Relaxed crystal structures

IrSiSe (P21/c), relaxed in r2SCAN+rVV10:
{"group": "P2_1/c", "cell": {"a": 6.052, "b": 6.044, "c": 6.101, "beta": 112.33}, "sites": [["Ir", "4e", 0.2799, 0.0103, 0.2937], ["Si", "4e", 0.3476, 0.3616, 0.1766], ["Se", "4e", 0.1601, 0.6161, 0.3616]]}

RhSiSe (P21/c), relaxed in r2SCAN+rVV10:
{"group": "P2_1/c", "cell": {"a": 6.074, "b": 6.028, "c": 6.079, "beta": 113.56}, "sites": [["Rh", "4e", 0.28, 0.0094, 0.2902], ["Si", "4e", 0.3488, 0.3624, 0.1762], ["Se", "4e", 0.1615, 0.6161, 0.3555]]}

CoSiSe (P21/c), relaxed in r2SCAN+rVV10:
{"group": "P2_1/c", "cell": {"a": 5.841, "b": 5.776, "c": 5.845, "beta": 115.96}, "sites": [["Co", "4e", 0.2748, 0.0037, 0.2864], ["Si", "4e", 0.3512, 0.3547, 0.171], ["Se", "4e", 0.1589, 0.6219, 0.3584]]}

CoSiSe (P21/c), relaxed in r2SCAN+rVV10:
{"group": "P2_1/c", "cell": {"a": 5.715, "b": 5.756, "c": 5.783, "beta": 112.34}, "sites": [["Co", "4e", 0.273, -0.0045, 0.2985], ["Se", "4e", 0.3394, 0.3745, 0.1917], ["Si", "4e", 0.1363, 0.6373, 0.3892]]}

RuSiSe (P21/c), relaxed in r2SCAN+rVV10:
{"group": "P2_1/c", "cell": {"a": 6.137, "b": 6.169, "c": 6.104, "beta": 122.08}, "sites": [["Ru", "4e", 0.2508, 0.0006, 0.2401], ["Si", "4e", 0.3447, 0.3455, 0.1515], ["Se", "4e", 0.1639, 0.6125, 0.3163]]}

Co2Si3Se3 (R-3), relaxed in r2SCAN+rVV10:
{"group": "R-3", "cell": {"a": 11.398, "c": 14.091}, "sites": [["Co", "6c", 0, 0, 0.2454], ["Co", "18f", 0.8364, 0.668, 0.4186], ["Si", "18f", 0.8353, 0.0049, 0.1611], ["Se", "18f", 0.9316, 0.2119, 0.0678], ["Se", "18f", 0.8394, 0.0225, 0.6657], ["Si", "18f", 0.9406, 0.2141, 0.5574]]}

Rh2Si3Se3 (R-3), relaxed in r2SCAN+rVV10:
{"group": "R-3", "cell": {"a": 11.818, "c": 14.7}, "sites": [["Rh", "6c", 0, 0, 0.2416], ["Rh", "18f", 0.8404, 0.6683, 0.4219], ["Si", "18f", 0.8352, 0.0125, 0.1616], ["Se", "18f", 0.9269, 0.2111, 0.072], ["Se", "18f", 0.8387, 0.0285, 0.6666], ["Si", "18f", 0.934, 0.2116, 0.5619]]}

Rh4Si5Se3 (P1), relaxed in r2SCAN+rVV10:
{"group": "P1", "cell": {"a": 6.107, "b": 6.062, "c": 6.064, "alpha": 89.84, "beta": 117.55, "gamma": 90.07}, "sites": [["Rh", "1a", 0.275, 0.005, 0.285], ["Rh", "1a", 0.744, 0.5194, 0.2395], ["Rh", "1a", 0.7073, 0.999, 0.7258], ["Rh", "1a", 0.2395, 0.4952, 0.7655], ["Si", "1a", 0.3417, 0.3734, 0.179], ["Si", "1a", 0.6542, 0.8688, 0.3371], ["Si", "1a", 0.6318, 0.6484, 0.8347], ["Si", "1a", 0.3264, 0.1427, 0.6678], ["Si", "1a", 0.1611, 0.6364, 0.3467], ["Se", "1a", 0.8392, 0.1249, 0.1673], ["Se", "1a", 0.8121, 0.3896, 0.663], ["Se", "1a", 0.1461, 0.8866, 0.8448]]}

RhSiSe (Pbca), relaxed in r2SCAN+rVV10:
{"group": "Pbca", "cell": {"a": 6.029, "b": 6.018, "c": 11.123}, "sites": [["Rh", "8c", 0.0056, 0.1189, 0.3898], ["Si", "8c", 0.3583, 0.2585, 0.4272], ["Se", "8c", 0.1099, 0.0114, 0.1733]]}

RhSiSe (Pbca), relaxed in r2SCAN+rVV10:
{"group": "Pbca", "cell": {"a": 6.03, "b": 6.05, "c": 22.247}, "sites": [["Rh", "8c", 0.0064, 0.9188, 0.3197], ["Si", "8c", 0.3588, 0.0596, 0.3378], ["Se", "8c", 0.6107, 0.8106, 0.2886], ["Rh", "8c", 0.991, 0.6782, 0.4298], ["Si", "8c", 0.6381, 0.5378, 0.412], ["Se", "8c", 0.3844, 0.79, 0.4597]]}
